Relaxed structures from a DFT study of CH3I adsorbed on Si-terminated C54-TiSi2(111)

They can include metastable forms and reference structures, such as a clean host or a free molecule. Learned potentials proposed many of the starting structures, and made any amorphous part.

A slab (CH3ISi48Ti24), relaxed in rev-vdW-DF2 with the first 30 atoms held:
77
Lattice="11.8869 0 0 -3.2621 11.4608 0 0 0 25" pbc="T T F"
Si 0.07 2.651 6
Si 6.014 2.651 6
Si 2.945 6.471 6
Si 8.889 6.471 6
Si -0.123 10.292 6
Si 5.82 10.292 6
Si 3.042 1.896 6.934
Si 8.986 1.896 6.934
Si -0.026 5.716 6.934
Si 5.917 5.716 6.934
Si 2.849 9.536 6.934
Si 8.792 9.536 6.934
Ti 5.072 0.384 7.256
Ti 11.016 0.384 7.256
Ti 2.004 4.204 7.256
Ti 7.947 4.204 7.256
Ti -1.065 8.024 7.256
Ti 4.879 8.024 7.256
Ti -0.968 3.448 8.19
Ti 4.975 3.448 8.19
Ti 1.907 7.269 8.19
Ti 7.85 7.269 8.19
Ti -1.162 11.089 8.19
Ti 4.782 11.089 8.19
Si 1.062 1.936 8.512
Si 7.005 1.936 8.512
Si 3.937 5.757 8.512
Si 9.88 5.757 8.512
Si 0.868 9.577 8.512
Si 6.812 9.577 8.512
Si 3.978 1.228 9.452
Si 9.939 1.213 9.456
Si 0.925 5.031 9.456
Si 6.872 5.03 9.457
Si -2.141 8.852 9.454
Si 3.798 8.857 9.459
Si 2.919 3.463 9.739
Si 8.866 3.453 9.727
Si -0.153 7.268 9.725
Si 5.793 7.273 9.734
Si 2.7 11.112 9.735
Si 8.673 11.098 9.736
Si -0.048 2.7 10.541
Si 5.887 2.693 10.515
Si 2.823 6.514 10.544
Si 8.765 6.518 10.54
Si -0.235 10.359 10.522
Si 5.726 10.36 10.543
Ti 1.988 1.182 11.141
Ti 7.937 1.194 11.133
Ti -1.079 5.002 11.117
Ti 4.865 5.001 11.131
Ti 1.789 8.816 11.115
Ti 7.744 8.819 11.123
Ti 10.863 0.451 11.897
Ti 1.845 4.271 11.897
Ti 7.828 4.287 11.882
Ti -1.224 8.074 11.887
Ti 4.743 8.071 11.904
Ti 4.948 0.44 12.021
Si 3.661 10.362 12.148
Si 3.785 2.76 12.273
Si 9.748 2.753 12.272
Si 0.738 6.57 12.252
Si 6.691 6.564 12.257
Si -2.351 10.384 12.264
Si 6.111 2.723 12.847
Si 0.195 2.607 12.902
Si 3.072 6.433 12.905
Si 9.028 6.424 12.905
Si -0.034 10.173 12.856
Si 5.977 10.21 12.907
H 7.888 0.672 14.952
I 2.003 11.448 14.974
C 7.133 0.855 15.724
H 6.957 1.922 15.883
H 7.357 0.328 16.655

A slab (CH3ISi48Ti24), relaxed in rev-vdW-DF2 with the first 30 atoms held:
77
Lattice="11.8869 0 0 -3.2621 11.4608 0 0 0 25" pbc="T T F"
Si 0.07 2.651 6
Si 6.014 2.651 6
Si 2.945 6.471 6
Si 8.889 6.471 6
Si -0.123 10.292 6
Si 5.82 10.292 6
Si 3.042 1.896 6.934
Si 8.986 1.896 6.934
Si -0.026 5.716 6.934
Si 5.917 5.716 6.934
Si 2.849 9.536 6.934
Si 8.792 9.536 6.934
Ti 5.072 0.384 7.256
Ti 11.016 0.384 7.256
Ti 2.004 4.204 7.256
Ti 7.947 4.204 7.256
Ti -1.065 8.024 7.256
Ti 4.879 8.024 7.256
Ti -0.968 3.448 8.19
Ti 4.975 3.448 8.19
Ti 1.907 7.269 8.19
Ti 7.85 7.269 8.19
Ti -1.162 11.089 8.19
Ti 4.782 11.089 8.19
Si 1.062 1.936 8.512
Si 7.005 1.936 8.512
Si 3.937 5.757 8.512
Si 9.88 5.757 8.512
Si 0.868 9.577 8.512
Si 6.812 9.577 8.512
Si 3.978 1.226 9.452
Si 9.94 1.214 9.454
Si 0.927 5.032 9.457
Si 6.87 5.03 9.457
Si -2.143 8.85 9.454
Si 3.796 8.856 9.459
Si 2.919 3.462 9.742
Si 8.867 3.453 9.729
Si -0.153 7.267 9.726
Si 5.792 7.273 9.738
Si 2.701 11.11 9.732
Si 8.672 11.099 9.738
Si -0.046 2.7 10.542
Si 5.891 2.688 10.528
Si 2.822 6.517 10.548
Si 8.765 6.516 10.54
Si -0.246 10.351 10.502
Si 5.726 10.356 10.542
Ti 1.994 1.176 11.146
Ti 7.942 1.192 11.126
Ti -1.078 5.003 11.118
Ti 4.867 5.002 11.136
Ti 1.786 8.821 11.12
Ti 7.741 8.818 11.124
Ti 10.857 0.455 11.897
Ti 1.844 4.273 11.9
Ti 7.83 4.293 11.881
Ti -1.222 8.081 11.887
Ti 4.74 8.076 11.905
Ti 4.944 0.444 12.012
Si 3.658 10.373 12.138
Si 3.787 2.767 12.266
Si 9.744 2.755 12.273
Si 0.738 6.574 12.257
Si 6.689 6.569 12.266
Si -2.37 10.383 12.269
Si -0.051 10.223 12.827
Si 0.191 2.609 12.902
Si 6.129 2.728 12.869
Si 3.078 6.426 12.909
Si 9.026 6.434 12.905
Si 5.963 10.23 12.911
I 5.476 0.338 14.994
H 2.589 9.12 14.978
C 2.061 9.741 15.71
H 0.997 9.494 15.766
H 2.543 9.724 16.692

A slab (CH3ISi48Ti24), relaxed in rev-vdW-DF2 with the first 30 atoms held:
77
Lattice="11.8869 0 0 -3.2621 11.4608 0 0 0 25" pbc="T T F"
Si 0.07 2.651 6
Si 6.014 2.651 6
Si 2.945 6.471 6
Si 8.889 6.471 6
Si -0.123 10.292 6
Si 5.82 10.292 6
Si 3.042 1.896 6.934
Si 8.986 1.896 6.934
Si -0.026 5.716 6.934
Si 5.917 5.716 6.934
Si 2.849 9.536 6.934
Si 8.792 9.536 6.934
Ti 5.072 0.384 7.256
Ti 11.016 0.384 7.256
Ti 2.004 4.204 7.256
Ti 7.947 4.204 7.256
Ti -1.065 8.024 7.256
Ti 4.879 8.024 7.256
Ti -0.968 3.448 8.19
Ti 4.975 3.448 8.19
Ti 1.907 7.269 8.19
Ti 7.85 7.269 8.19
Ti -1.162 11.089 8.19
Ti 4.782 11.089 8.19
Si 1.062 1.936 8.512
Si 7.005 1.936 8.512
Si 3.937 5.757 8.512
Si 9.88 5.757 8.512
Si 0.868 9.577 8.512
Si 6.812 9.577 8.512
Si 3.996 1.211 9.453
Si 9.935 1.216 9.459
Si 0.927 5.033 9.456
Si 6.853 5.049 9.451
Si -2.14 8.85 9.457
Si 3.8 8.851 9.456
Si 2.923 3.458 9.736
Si 8.837 3.471 9.735
Si -0.146 7.274 9.727
Si 5.794 7.283 9.739
Si 2.722 11.088 9.725
Si 8.668 11.093 9.734
Si -0.023 2.719 10.543
Si 5.902 2.718 10.522
Si 2.826 6.521 10.541
Si 8.762 6.513 10.515
Si -0.247 10.337 10.54
Si 5.698 10.334 10.544
Ti 1.995 1.179 11.123
Ti 7.926 1.175 11.115
Ti -1.075 5.014 11.133
Ti 4.863 5.002 11.141
Ti 1.796 8.822 11.117
Ti 7.74 8.821 11.131
Ti 4.914 0.433 11.887
Ti 10.88 0.431 11.904
Ti 1.851 4.271 11.897
Ti -1.184 8.107 11.882
Ti 4.72 8.091 11.897
Ti 7.823 4.26 12.02
Si 9.798 2.722 12.147
Si 3.785 2.744 12.264
Si 0.736 6.573 12.271
Si 6.66 6.58 12.273
Si -2.321 10.384 12.257
Si 3.613 10.39 12.252
Si 8.986 6.543 12.848
Si 6.103 2.533 12.856
Si 0.227 2.569 12.907
Si 3.07 6.427 12.902
Si 0.016 10.244 12.905
Si 5.947 10.252 12.905
H -1.13 4.521 14.932
I 8.143 3.803 14.973
C 10.013 4.666 15.723
H 9.828 5.723 15.925
H 10.26 4.107 16.63

A slab (CH3ISi48Ti24), relaxed in rev-vdW-DF2 with the first 30 atoms held:
77
Lattice="11.8869 0 0 -3.2621 11.4608 0 0 0 25" pbc="T T F"
Si 0.07 2.651 6
Si 6.014 2.651 6
Si 2.945 6.471 6
Si 8.889 6.471 6
Si -0.123 10.292 6
Si 5.82 10.292 6
Si 3.042 1.896 6.934
Si 8.986 1.896 6.934
Si -0.026 5.716 6.934
Si 5.917 5.716 6.934
Si 2.849 9.536 6.934
Si 8.792 9.536 6.934
Ti 5.072 0.384 7.256
Ti 11.016 0.384 7.256
Ti 2.004 4.204 7.256
Ti 7.947 4.204 7.256
Ti -1.065 8.024 7.256
Ti 4.879 8.024 7.256
Ti -0.968 3.448 8.19
Ti 4.975 3.448 8.19
Ti 1.907 7.269 8.19
Ti 7.85 7.269 8.19
Ti -1.162 11.089 8.19
Ti 4.782 11.089 8.19
Si 1.062 1.936 8.512
Si 7.005 1.936 8.512
Si 3.937 5.757 8.512
Si 9.88 5.757 8.512
Si 0.868 9.577 8.512
Si 6.812 9.577 8.512
Si 3.997 1.209 9.457
Si 9.937 1.21 9.456
Si 0.923 5.037 9.459
Si 6.871 5.032 9.454
Si -2.159 8.869 9.452
Si 3.802 8.853 9.456
Si 8.859 3.447 9.725
Si 2.918 3.453 9.734
Si -0.175 7.291 9.735
Si 5.798 7.278 9.736
Si 2.729 11.094 9.727
Si 8.668 11.103 9.739
Si -0.052 2.694 10.544
Si 5.891 2.697 10.54
Si 2.851 6.539 10.543
Si 8.777 6.538 10.522
Si -0.25 10.334 10.515
Si 5.701 10.341 10.541
Ti 1.99 1.18 11.131
Ti 7.933 1.181 11.117
Ti -1.086 4.995 11.115
Ti 4.87 4.999 11.123
Ti 1.8 8.834 11.133
Ti 7.738 8.822 11.141
Ti 10.857 0.45 11.897
Ti 4.953 0.467 11.882
Ti 1.869 4.251 11.904
Ti 7.788 4.253 11.887
Ti 4.726 8.091 11.897
Ti -1.189 8.081 12.02
Si 0.786 6.542 12.147
Si 3.816 2.743 12.257
Si 9.75 2.749 12.252
Si 6.66 6.564 12.264
Si -2.351 10.401 12.273
Si 3.611 10.393 12.271
Si -0.026 10.362 12.848
Si 0.198 2.612 12.905
Si 6.153 2.603 12.905
Si 3.102 6.389 12.907
Si 8.978 6.353 12.856
Si 5.945 10.247 12.902
H 1.75 8.323 14.939
I -0.87 7.625 14.974
C 1.001 8.488 15.722
H 0.822 9.551 15.903
H 1.237 7.944 16.641

A slab (CH3ISi48Ti24), relaxed in rev-vdW-DF2 with the first 30 atoms held:
77
Lattice="11.8869 0 0 -3.2621 11.4608 0 0 0 25" pbc="T T F"
Si 0.07 2.651 6
Si 6.014 2.651 6
Si 2.945 6.471 6
Si 8.889 6.471 6
Si -0.123 10.292 6
Si 5.82 10.292 6
Si 3.042 1.896 6.934
Si 8.986 1.896 6.934
Si -0.026 5.716 6.934
Si 5.917 5.716 6.934
Si 2.849 9.536 6.934
Si 8.792 9.536 6.934
Ti 5.072 0.384 7.256
Ti 11.016 0.384 7.256
Ti 2.004 4.204 7.256
Ti 7.947 4.204 7.256
Ti -1.065 8.024 7.256
Ti 4.879 8.024 7.256
Ti -0.968 3.448 8.19
Ti 4.975 3.448 8.19
Ti 1.907 7.269 8.19
Ti 7.85 7.269 8.19
Ti -1.162 11.089 8.19
Ti 4.782 11.089 8.19
Si 1.062 1.936 8.512
Si 7.005 1.936 8.512
Si 3.937 5.757 8.512
Si 9.88 5.757 8.512
Si 0.868 9.577 8.512
Si 6.812 9.577 8.512
Si 3.998 1.212 9.459
Si 9.941 1.211 9.459
Si 0.927 5.028 9.457
Si 6.872 5.032 9.46
Si -2.139 8.851 9.459
Si 3.803 8.853 9.457
Si 2.92 3.452 9.734
Si 8.864 3.453 9.736
Si -0.148 7.273 9.735
Si 5.796 7.273 9.734
Si 2.727 11.094 9.735
Si 8.671 11.093 9.737
Si -0.05 2.7 10.541
Si 5.894 2.706 10.54
Si 2.815 6.524 10.529
Si 8.771 6.522 10.539
Si -0.239 10.342 10.539
Si 5.702 10.345 10.54
Ti 1.993 1.182 11.13
Ti 7.936 1.186 11.128
Ti -1.074 5.005 11.13
Ti 4.862 5.009 11.134
Ti 1.801 8.823 11.126
Ti 7.744 8.824 11.128
Ti 4.928 0.451 11.9
Ti 10.867 0.45 11.901
Ti 1.859 4.27 11.896
Ti 7.801 4.271 11.9
Ti -1.207 8.088 11.901
Ti 4.727 8.088 11.895
Si 3.808 2.751 12.262
Si 9.753 2.753 12.265
Si 0.754 6.573 12.27
Si 6.682 6.573 12.262
Si -2.333 10.389 12.262
Si 3.616 10.394 12.259
Si 0.202 2.612 12.9
Si 6.144 2.608 12.9
Si 3.089 6.408 12.9
Si 9.018 6.431 12.899
Si 5.952 10.241 12.9
Si 0 10.258 12.899
H 2.898 9.12 15.136
H 1.299 8.294 15.292
C 2.239 8.545 15.793
I 3.241 6.682 16.218
H 2.073 9.046 16.749
